Relaxed point defects in WB3 (R-3m)

Each is one defect in a periodic cell, named by the atoms that it adds and removes. Nearby atoms may have rearranged, and its site needn't be the most stable one. Unless it was free, the lattice is the bulk crystal's, which may come from another functional.

S in place of one W atom (B72SW23), relaxed in r2SCAN:
96
Lattice="0 0 -9.3782 5.1966 9.0009 0 5.1966 -9.0009 0" pbc="T T T"
B 8.668 2.981 -9.37
B 6.916 6.016 -9.37
B 9.514 -1.472 -9.323
B 8.679 -0.025 -9.323
W 5.196 -3.001 -7.81
W 5.198 0.002 -7.821
S 0.611 0.352 -7.755
W 2.659 1.535 -7.826
W 7.751 1.515 -7.797
W 2.601 4.501 -7.821
W 7.79 4.497 -7.819
W 5.188 5.955 -7.797
B 3.466 -6.003 -6.258
B 4.32 -4.511 -6.253
B 6.063 -4.507 -6.252
B 1.731 -2.998 -6.257
B 3.45 -3.004 -6.253
B 6.936 -3.001 -6.255
B 8.654 -2.993 -6.258
B 4.325 -1.496 -6.252
B 6.066 -1.494 -6.255
B 9.527 -1.493 -6.268
B 6.932 -0.01 -6.258
B 8.667 -0.004 -6.268
B 9.499 1.477 -6.251
B 6.028 7.488 -6.25
B 6.037 -7.486 -6.186
B 6.931 -5.984 -6.228
B 1.732 -0.03 -6.186
B 3.48 -0.007 -6.228
B 4.341 1.498 -6.239
B 6.046 1.501 -6.242
B 3.467 3.011 -6.239
B 6.916 3.007 -6.239
B 4.323 4.486 -6.242
B 6.062 4.486 -6.239
W 5.189 -5.988 -4.672
W 5.191 -3.003 -4.701
W 2.605 -1.514 -4.672
W 7.776 -1.511 -4.674
W 2.6 1.501 -4.692
W 7.772 1.498 -4.693
W 5.192 2.997 -4.672
W 5.184 5.982 -4.693
B 4.319 -4.493 -3.129
B 6.063 -4.491 -3.129
B 3.465 -3.014 -3.129
B 6.921 -3.009 -3.127
B 4.338 -1.505 -3.129
B 6.051 -1.502 -3.127
B 1.722 0.002 -3.129
B 3.466 0.003 -3.123
B 6.915 0.003 -3.128
B 8.656 0.004 -3.133
B 0.862 1.49 -3.129
B 4.321 1.49 -3.117
B 6.062 1.491 -3.12
B 9.512 1.489 -3.135
B 1.735 3 -3.123
B 3.451 2.997 -3.117
B 6.933 2.997 -3.119
B 8.643 3.001 -3.13
B 4.322 4.505 -3.12
B 6.062 4.506 -3.119
B 3.46 5.987 -3.128
B 6.92 5.985 -3.13
B 4.331 7.494 -3.133
B 6.046 7.493 -3.135
W 5.181 -5.999 -1.581
W 2.6 -4.5 -1.555
W 7.79 -4.498 -1.556
W 2.592 -1.515 -1.581
W 7.792 -1.502 -1.577
W 5.196 -0.005 -1.556
W 10.381 -0.007 -1.592
W 5.195 3 -1.575
B 6.064 -7.496 -0.068
B 1.737 -0.001 -0.068
B 4.335 -4.505 -0.002
B 6.052 -4.502 -0.005
B 3.463 -2.994 -0.002
B 6.929 -2.991 -0.003
B 4.324 -1.509 -0.005
B 6.071 -1.505 -0.003
B 3.456 0.003 -0.011
B 6.953 0.008 -0.006
B 4.334 1.51 -0.012
B 6.071 1.505 -0.009
B 9.504 1.476 -0.013
B 1.731 2.991 -0.011
B 3.475 2.998 -0.012
B 6.925 2.991 -0.005
B 4.339 4.505 -0.009
B 6.053 4.502 -0.005
B 3.484 6.017 -0.006
B 6.031 7.493 -0.013

S in place of one B atom (B71SW24), relaxed in r2SCAN:
96
Lattice="0 0 -9.3782 5.1966 9.0009 0 5.1966 -9.0009 0" pbc="T T T"
B 4.342 -4.505 -9.376
B 6.084 -1.507 -9.373
B 9.488 -1.496 -9.358
B 4.352 1.529 -9.354
B 1.745 3.017 -9.368
B 3.476 2.997 -9.365
B 6.927 2.992 -9.377
B 8.662 2.997 -9.376
B 6.054 4.491 -9.372
B 5.983 -7.358 -9.263
W 5.204 -2.999 -7.815
W 5.222 0.007 -7.782
W 7.79 1.5 -7.815
W 2.626 1.562 -7.759
W 2.604 4.511 -7.803
W 7.793 4.496 -7.81
W 5.188 6.001 -7.816
W 10.331 0.012 -7.721
B 4.326 -4.507 -6.254
B 6.068 -4.505 -6.253
B 1.741 -2.999 -6.256
B 3.455 -2.996 -6.261
B 6.939 -2.999 -6.252
B 0.864 -1.486 -6.253
B 4.328 -1.488 -6.258
B 6.067 4.494 -6.252
B 4.335 -7.494 -6.236
B 6.05 -7.491 -6.217
B 3.465 -5.986 -6.245
B 6.928 -5.979 -6.23
B 8.65 -3.004 -6.244
B 6.072 -1.493 -6.25
B 9.51 -1.499 -6.237
B 1.719 0.003 -6.223
B 3.47 -0.002 -6.243
B 6.92 -0.005 -6.236
B 8.656 -0.009 -6.235
B 4.351 1.504 -6.225
B 6.057 1.507 -6.244
B 3.474 3.023 -6.228
B 6.923 3.013 -6.249
B 4.329 4.496 -6.248
W 5.197 -5.993 -4.684
W 5.198 -3.002 -4.698
W 2.6 -1.504 -4.694
W 7.789 -1.511 -4.686
W 2.6 1.504 -4.684
W 7.789 1.511 -4.693
W 5.198 3.002 -4.68
W 5.197 5.993 -4.694
B 3.474 -3.023 -3.15
B 4.351 -1.504 -3.153
B 1.719 -0.003 -3.155
B 6.05 7.491 -3.161
B 4.329 -4.496 -3.13
B 6.067 -4.494 -3.126
B 6.923 -3.013 -3.129
B 6.057 -1.507 -3.134
B 3.47 0.002 -3.135
B 6.92 0.005 -3.142
B 8.656 0.009 -3.143
B 0.864 1.486 -3.126
B 4.328 1.488 -3.12
B 6.072 1.493 -3.128
B 9.51 1.499 -3.141
B 1.741 2.999 -3.122
B 3.455 2.996 -3.117
B 6.939 2.999 -3.126
B 8.65 3.004 -3.134
B 4.326 4.507 -3.124
B 6.068 4.505 -3.125
B 3.465 5.986 -3.133
B 6.928 5.979 -3.148
B 4.335 7.494 -3.142
W 10.331 -0.012 -1.657
W 5.188 -6.001 -1.562
W 2.604 -4.511 -1.575
W 7.793 -4.496 -1.568
W 2.626 -1.562 -1.619
W 7.79 -1.5 -1.563
W 5.222 -0.007 -1.596
W 5.204 2.999 -1.563
B 5.983 7.358 -0.115
B 6.054 -4.491 -0.006
B 1.745 -3.017 -0.01
B 3.476 -2.997 -0.014
B 6.927 -2.992 -0.002
B 8.662 -2.997 -0.002
B 4.352 -1.529 -0.024
S 1.775 0 0
B 3.605 0 0
B 6.937 0 0
B 8.645 0 0
B 6.084 1.507 -0.005
B 9.488 1.496 -0.02
B 4.342 4.505 -0.002
